Relaxed surfaces of TiWN2 (P4/mmm)

Miller indices refer to the conventional cell with roughly a = 3.0 Å, c = 4.3 Å. A slab's termination, or an adsorbate's site, needn't be the most stable one. Unless it was free, the lattice is the bulk crystal's, which may come from another functional.

A (110) slab (14 N, 7 Ti and 7 W atoms), relaxed in r2SCAN with the first 12 atoms held:
28
Lattice="4.2811 0 0 0 4.2748 0 0 0 27.5832" pbc="T T F"
N 0 0 11.651
Ti 2.141 0 11.651
W 0 2.137 11.651
N 2.141 2.137 11.651
Ti 0 0 13.792
N 2.141 0 13.792
N 0 2.137 13.792
W 2.141 2.137 13.792
N 0 0 15.932
Ti 2.141 0 15.932
W 0 2.137 15.932
N 2.141 2.137 15.932
N 2.141 2.137 7.12
N 0 0 7.263
Ti 2.141 0 7.476
W 0 2.137 7.523
W 2.141 2.137 9.343
Ti 0 0 9.507
N 2.141 0 9.507
N 0 2.137 9.533
Ti 0 0 18.077
N 2.141 0 18.076
N 0 2.137 18.05
W 2.141 2.137 18.241
Ti 2.141 0 20.107
W 0 2.137 20.061
N 0 0 20.32
N 2.141 2.137 20.463

A (001) slab (8 N, 4 Ti and 4 W atoms), relaxed in r2SCAN with the first 8 atoms held:
16
Lattice="3.0272 0 0 0 3.0272 0 0 0 29.7017" pbc="T T F"
Ti 0 0 11.645
N 1.514 1.514 11.645
N 0 0 13.782
W 1.514 1.514 13.782
Ti 0 0 15.92
N 1.514 1.514 15.92
N 0 0 18.057
W 1.514 1.514 18.057
N 1.514 1.514 7.235
Ti 0 0 7.48
W 1.514 1.514 9.394
N 0 0 9.529
N 1.514 1.514 20.173
Ti 0 0 20.305
W 1.514 1.514 22.182
N 0 0 22.597

A (210) slab (32 N, 16 Ti and 16 W atoms), relaxed in r2SCAN with the first 20 atoms held:
64
Lattice="6.7689 0 0 0 8.5495 0 0 0 25.5703" pbc="T T F"
Ti 5.415 0 11.431
N 5.415 2.137 11.431
Ti 5.415 4.275 11.431
N 5.415 6.412 11.431
N 0.677 0 12.108
W 0.677 2.137 12.108
N 0.677 4.275 12.108
W 0.677 6.412 12.108
Ti 2.708 0 12.785
N 2.708 2.137 12.785
Ti 2.708 4.275 12.785
N 2.708 6.412 12.785
N 4.738 0 13.462
W 4.738 2.137 13.462
N 4.738 4.275 13.462
W 4.738 6.412 13.462
Ti 0 0 14.139
N 0 2.137 14.139
Ti 0 4.275 14.139
N 0 6.412 14.139
N 0.159 6.605 7.52
Ti 0.196 8.54 7.624
N 4.22 2.162 7.95
N 2.078 4.224 7.997
N 2.002 0.125 8.106
W 2.262 2.262 8.242
W 1.998 6.169 8.238
N 3.989 6.446 8.453
Ti 3.938 0.145 8.851
Ti 4.047 4.319 8.871
W 5.848 6.4 9.204
W 5.708 2.143 9.285
N 6.073 0.017 9.38
N 6.032 4.281 9.415
N 1.136 2.243 9.968
Ti 1.288 4.344 9.997
N 1.215 6.558 10.067
Ti 1.372 0.173 10.196
W 3.335 6.338 10.622
W 3.269 2.102 10.694
N 3.381 4.217 10.777
N 3.395 8.49 10.791
N 2.02 4.215 14.779
N 2.034 8.491 14.793
W 2.08 2.064 14.948
W 2.146 6.377 14.877
Ti 4.043 4.447 15.374
N 4.2 2.283 15.503
Ti 4.127 0.07 15.574
N 4.279 6.517 15.602
N 6.152 0.007 16.156
N 6.111 4.292 16.19
W 6.477 6.418 16.286
W 6.336 2.126 16.367
Ti 1.368 0.044 16.699
Ti 1.477 4.42 16.719
N 1.427 2.171 17.117
W 3.417 1.895 17.332
W 3.153 6.537 17.328
N 3.413 4.4 17.465
N 1.195 6.436 17.62
N 3.337 8.499 17.574
Ti 5.219 4.265 17.946
N 5.256 2.33 18.05

A (100) slab (20 N, 10 Ti and 10 W atoms), relaxed in r2SCAN with the first 20 atoms held:
40
Lattice="4.2748 0 0 0 6.0543 0 0 0 29.8758" pbc="T T F"
Ti 0 0 11.911
N 2.137 0 11.911
Ti 0 3.027 11.911
N 2.137 3.027 11.911
N 0 1.514 13.424
W 2.137 1.514 13.424
N 0 4.541 13.424
W 2.137 4.541 13.424
Ti 0 0 14.938
N 2.137 0 14.938
Ti 0 3.027 14.938
N 2.137 3.027 14.938
N 0 1.514 16.451
W 2.137 1.514 16.451
N 0 4.541 16.451
W 2.137 4.541 16.451
Ti 0 0 17.965
N 2.137 0 17.965
Ti 0 3.027 17.965
N 2.137 3.027 17.965
N 0 1.514 7.518
W 2.137 1.514 7.775
N 2.137 3.231 8.673
N 2.137 5.851 8.673
Ti 0 0.055 8.995
Ti 0 2.972 8.995
W 2.137 4.541 10.221
W 2.137 1.514 10.321
N 0 1.514 10.444
N 0 4.541 10.438
N 0 1.514 19.438
N 0 4.541 19.432
W 2.137 4.541 19.555
W 2.137 1.514 19.655
Ti 0 3.082 20.881
Ti 0 5.999 20.881
N 2.137 0.204 21.203
N 2.137 2.824 21.203
W 2.137 4.541 22.101
N 0 4.541 22.358
